Relaxed point defects in La3Ga5O12 (Ia-3d)

Each is one defect in a periodic cell, named by the atoms that it adds and removes. Nearby atoms may have rearranged, and its site needn't be the most stable one. Unless it was free, the lattice is the bulk crystal's, which may come from another functional.

Na in place of one La atom (Ga20La11NaO48, charge -2), loosely relaxed in r2SCAN:
80
Lattice="6.3306 6.3306 -6.3306 6.3306 6.3306 6.3306 6.3306 -6.3306 -6.3306" pbc="T T T"
O 12.272 0.653 -10.825
Ga 11.172 0 -9.499
O 13.955 2.627 -9.083
O 9.912 1.285 -8.884
Ga 12.667 3.183 -7.906
O 8.859 3.533 -7.645
O 8.21 -0.399 -6.979
O 6.977 -4.461 -6.748
O 12.016 1.894 -6.717
O 13.298 4.474 -6.702
Ga 9.492 4.735 -6.352
Ga 9.506 -1.59 -6.337
La 9.511 1.577 -6.348
La 15.84 4.758 -6.321
Ga 6.358 6.313 -6.289
O 6.969 1.854 -5.965
O 8.205 5.913 -5.795
O 10.794 -0.394 -5.698
O 14.539 6.727 -5.688
O 10.146 3.548 -5.064
O 8.853 -2.75 -5.039
O 15.189 2.795 -5.025
Ga 6.339 3.147 -4.761
La 6.343 -3.254 -4.714
La 12.647 3.176 -4.742
O 6.733 -0.63 -4.459
O 13.039 0.649 -4.453
O 12.249 5.716 -4.453
O 9.122 1.284 -3.82
O 16.243 5.043 -3.783
O 9.888 7.656 -3.822
O 5.027 2.521 -3.575
O 7.625 3.704 -3.583
O 13.952 8.85 -3.567
La 4.747 -0.001 -3.166
Ga 7.925 0.001 -3.168
La 11.08 -0.003 -3.167
Ga 3.172 3.168 -3.155
Ga 9.472 3.209 -3.184
Na 7.918 6.338 -3.155
Ga 10.988 6.331 -3.169
La 14.247 6.332 -3.169
Ga 9.472 9.451 -3.153
O 5.027 -2.522 -2.762
O 11.367 2.528 -2.774
O 13.951 3.811 -2.771
O 9.12 -1.284 -2.518
O 2.765 1.291 -2.538
O 9.891 5.003 -2.515
O 6.732 0.629 -1.877
O 12.249 6.944 -1.883
O 5.939 5.675 -1.841
Ga 12.656 3.167 -1.58
La 6.348 3.251 -1.619
La 12.649 9.482 -1.598
O 8.854 2.748 -1.298
O 3.787 3.533 -1.288
O 10.145 9.112 -1.273
O 4.472 -0.409 -0.647
O 10.796 0.394 -0.636
O 8.205 6.746 -0.545
O 12.043 4.448 -0.372
La 9.483 4.782 -0.092
Ga 6.326 0.014 0.001
Ga 9.504 1.587 0
Ga 6.358 6.346 -0.048
Ga 12.658 6.316 -0.007
Ga 9.492 7.923 0.014
La 3.155 1.544 0.082
O 5.711 1.881 0.366
O 6.977 4.459 0.413
O 12.016 10.764 0.38
O 10.802 6.736 0.642
O 10.118 2.795 1.28
Ga 6.325 3.161 1.574
O 9.097 5.038 2.531
O 5.034 3.799 2.767
Ga 9.503 3.16 3.148
Ga 7.905 6.329 3.162
O 6.709 5.679 4.446

Na in place of one La atom (Ga20La11NaO48), loosely relaxed in r2SCAN:
80
Lattice="6.3306 6.3306 -6.3306 6.3306 6.3306 6.3306 6.3306 -6.3306 -6.3306" pbc="T T T"
O 12.26 0.64 -10.843
Ga 11.168 -0.014 -9.496
O 13.947 2.62 -9.078
O 9.921 1.284 -8.886
Ga 12.649 3.164 -7.9
O 8.883 3.516 -7.612
O 8.211 -0.399 -6.978
O 7.026 -4.54 -6.694
O 12.026 1.858 -6.723
O 13.246 4.471 -6.699
La 15.754 4.763 -6.387
Ga 9.502 -1.588 -6.327
La 9.517 1.539 -6.348
Ga 9.606 4.59 -6.279
Ga 12.633 6.344 -6.301
O 6.945 1.886 -5.982
O 10.798 -0.404 -5.69
O 14.498 6.756 -5.7
O 8.099 5.27 -5.276
O 8.847 -2.76 -5.044
O 15.245 2.799 -5.029
O 10.296 3.439 -5.011
Ga 6.222 3.218 -4.908
La 6.338 -3.237 -4.691
La 12.734 3.11 -4.736
O 6.739 -0.607 -4.46
O 12.249 5.713 -4.457
O 13.057 0.618 -4.434
O 7.729 4.225 -4.23
O 9.87 7.642 -3.86
O 9.073 1.375 -3.767
O 16.242 5.041 -3.785
O 5.139 2.605 -3.562
O 13.951 8.853 -3.567
La 4.751 -0.009 -3.183
Ga 7.904 0.031 -3.152
La 11.083 -0.021 -3.189
Ga 3.197 3.197 -3.156
Ga 10.992 6.332 -3.182
La 14.245 6.331 -3.172
Ga 9.464 9.45 -3.161
Ga 9.697 3.185 -3.135
Na 7.914 6.511 -2.989
O 5.018 -2.513 -2.756
O 11.462 2.478 -2.718
O 13.993 3.799 -2.743
O 9.105 -1.267 -2.549
O 2.813 1.32 -2.543
O 9.9 4.985 -2.522
O 5.961 5.641 -1.857
O 12.241 6.94 -1.884
O 6.688 0.624 -1.849
La 6.346 3.247 -1.584
La 12.64 9.479 -1.634
Ga 12.739 3.145 -1.536
O 8.804 2.805 -1.375
O 3.812 3.512 -1.256
O 10.132 9.105 -1.308
O 10.701 0.449 -0.689
O 4.36 -0.395 -0.564
O 8.214 6.748 -0.546
O 12.073 4.42 -0.358
La 9.488 4.804 -0.061
Ga 12.467 0.029 0.018
Ga 9.422 1.632 -0.022
Ga 6.367 6.337 -0.047
Ga 12.662 6.316 -0.011
Ga 9.512 7.926 -0.004
La 3.152 1.584 0.078
O 5.686 1.913 0.342
O 11.863 10.814 0.269
O 6.981 4.453 0.403
O 10.815 6.741 0.649
O 10.089 2.806 1.256
Ga 6.327 3.171 1.576
O 9.095 5.038 2.558
O 5.031 3.81 2.758
Ga 9.5 3.157 3.15
Ga 7.93 6.346 3.193
O 6.759 5.731 4.538

Na in place of one La atom (Ga20La11NaO48, charge +2, atomic moments summing to 1.7 μB), loosely relaxed in r2SCAN:
80
Lattice="6.3306 6.3306 -6.3306 6.3306 6.3306 6.3306 6.3306 -6.3306 -6.3306" pbc="T T T"
O 12.29 0.727 -10.927
Ga 11.108 -0.047 -9.779
Ga 9.526 3.131 -9.509
O 13.974 2.587 -9.097
O 10.012 1.198 -8.911
Ga 12.655 3.115 -7.902
O 8.911 3.499 -7.626
O 8.214 -0.354 -6.924
O 7.003 -4.45 -6.732
O 12.056 1.804 -6.709
O 13.254 4.434 -6.713
La 15.75 4.749 -6.394
Ga 9.523 -1.571 -6.337
Ga 6.324 0.039 -6.303
La 9.522 1.569 -6.315
Ga 9.515 4.705 -6.322
Ga 12.635 6.296 -6.282
O 6.936 1.97 -5.85
O 8.144 5.866 -5.817
O 10.865 -0.395 -5.739
O 14.511 6.744 -5.691
O 8.882 -2.747 -5.038
O 15.184 2.767 -5.031
O 10.082 3.554 -4.971
Ga 6.073 3.238 -4.786
La 6.382 -3.149 -4.736
La 12.706 3.178 -4.726
O 6.725 -0.597 -4.457
O 12.267 5.672 -4.418
O 13.072 0.664 -4.337
O 16.199 4.997 -3.893
O 9.923 7.643 -3.826
O 9.085 1.38 -3.748
O 13.978 8.856 -3.55
O 5.001 2.473 -3.52
O 7.089 4.402 -3.538
La 4.737 -0.044 -3.155
Ga 7.908 0.028 -3.164
Ga 9.493 9.479 -3.165
La 11.067 -0.008 -3.124
Ga 3.167 3.15 -3.144
Ga 9.72 3.175 -3.071
Ga 11.034 6.313 -3.145
La 14.261 6.329 -3.142
Na 8.009 6.552 -3.053
O 5.046 -2.572 -2.776
O 13.999 3.826 -2.754
O 11.459 2.509 -2.732
O 9.1 -1.274 -2.561
O 6.206 5.183 -2.625
O 2.785 1.288 -2.476
O 9.887 5.004 -2.502
O 6.715 0.595 -1.842
O 12.263 6.963 -1.849
Ga 12.733 3.195 -1.555
La 12.67 9.476 -1.574
La 6.366 3.004 -1.536
O 8.855 2.783 -1.338
O 3.84 3.575 -1.287
O 10.117 9.081 -1.307
O 10.756 0.418 -0.664
O 4.452 -0.414 -0.604
O 8.151 6.722 -0.554
O 12.054 4.473 -0.377
Ga 12.63 0.021 -0.038
Ga 9.476 1.592 -0.007
La 9.48 4.774 -0.037
Ga 9.477 7.914 0.001
La 3.156 1.571 0.051
Ga 6.439 6.374 0.236
O 11.893 10.83 0.316
O 5.685 1.85 0.444
O 6.928 4.464 0.368
O 10.779 6.73 0.63
O 10.125 2.782 1.271
Ga 6.337 3.163 1.6
O 9.092 5.021 2.545
O 5.043 3.8 2.783
Ga 7.948 6.316 3.242
O 6.726 5.672 4.487

Na in place of one La atom (Ga20La11NaO48, charge +1, atomic moments summing to 0.9 μB), loosely relaxed in r2SCAN:
80
Lattice="6.3306 6.3306 -6.3306 6.3306 6.3306 6.3306 6.3306 -6.3306 -6.3306" pbc="T T T"
O 12.261 0.643 -10.847
Ga 11.164 -0.019 -9.502
O 13.954 2.604 -9.08
O 9.923 1.284 -8.896
Ga 12.643 3.159 -7.904
O 8.89 3.523 -7.607
O 8.206 -0.405 -6.977
O 7.015 -4.539 -6.688
O 12.033 1.846 -6.735
O 13.244 4.464 -6.707
La 9.51 1.54 -6.351
La 15.744 4.763 -6.391
Ga 9.499 -1.595 -6.334
Ga 9.625 4.584 -6.274
Ga 12.633 6.34 -6.307
O 6.935 1.884 -5.985
O 10.796 -0.411 -5.701
O 14.496 6.755 -5.703
O 8.12 5.235 -5.221
O 8.845 -2.772 -5.049
O 15.252 2.793 -5.037
O 10.317 3.431 -5.015
Ga 6.215 3.209 -4.908
La 6.344 -3.213 -4.703
La 12.748 3.107 -4.738
O 6.734 -0.613 -4.463
O 12.251 5.711 -4.46
O 13.059 0.607 -4.445
O 7.772 4.164 -4.226
O 9.864 7.632 -3.865
O 9.071 1.37 -3.776
O 16.242 5.036 -3.791
O 5.135 2.596 -3.567
O 13.957 8.855 -3.574
La 4.747 -0.014 -3.179
Ga 7.906 0.025 -3.157
La 11.078 -0.022 -3.194
Ga 3.197 3.189 -3.16
Ga 11 6.332 -3.188
La 14.248 6.326 -3.172
Ga 9.48 9.456 -3.174
Ga 9.697 3.179 -3.149
Na 7.915 6.516 -2.989
O 5.023 -2.527 -2.771
O 11.462 2.474 -2.724
O 13.996 3.795 -2.744
O 9.104 -1.279 -2.559
O 2.809 1.312 -2.546
O 9.903 4.989 -2.526
O 6.69 0.621 -1.855
O 5.97 5.636 -1.874
O 12.24 6.936 -1.885
La 6.351 3.229 -1.592
La 12.659 9.488 -1.637
Ga 12.739 3.137 -1.544
O 8.811 2.813 -1.383
O 3.816 3.507 -1.262
O 10.137 9.099 -1.318
O 10.688 0.445 -0.699
O 4.362 -0.4 -0.567
O 8.21 6.754 -0.567
O 12.065 4.418 -0.368
La 9.481 4.797 -0.056
Ga 6.352 6.324 -0.05
Ga 12.443 0.041 0.003
La 3.151 1.577 0.049
Ga 9.415 1.628 -0.036
Ga 12.664 6.316 -0.012
Ga 9.523 7.926 -0.009
O 5.684 1.908 0.338
O 11.875 10.821 0.28
O 6.987 4.452 0.389
O 10.807 6.726 0.637
O 10.09 2.804 1.245
Ga 6.332 3.166 1.565
O 9.093 5.033 2.552
O 5.036 3.799 2.75
Ga 9.5 3.157 3.151
Ga 7.924 6.341 3.193
O 6.756 5.732 4.541
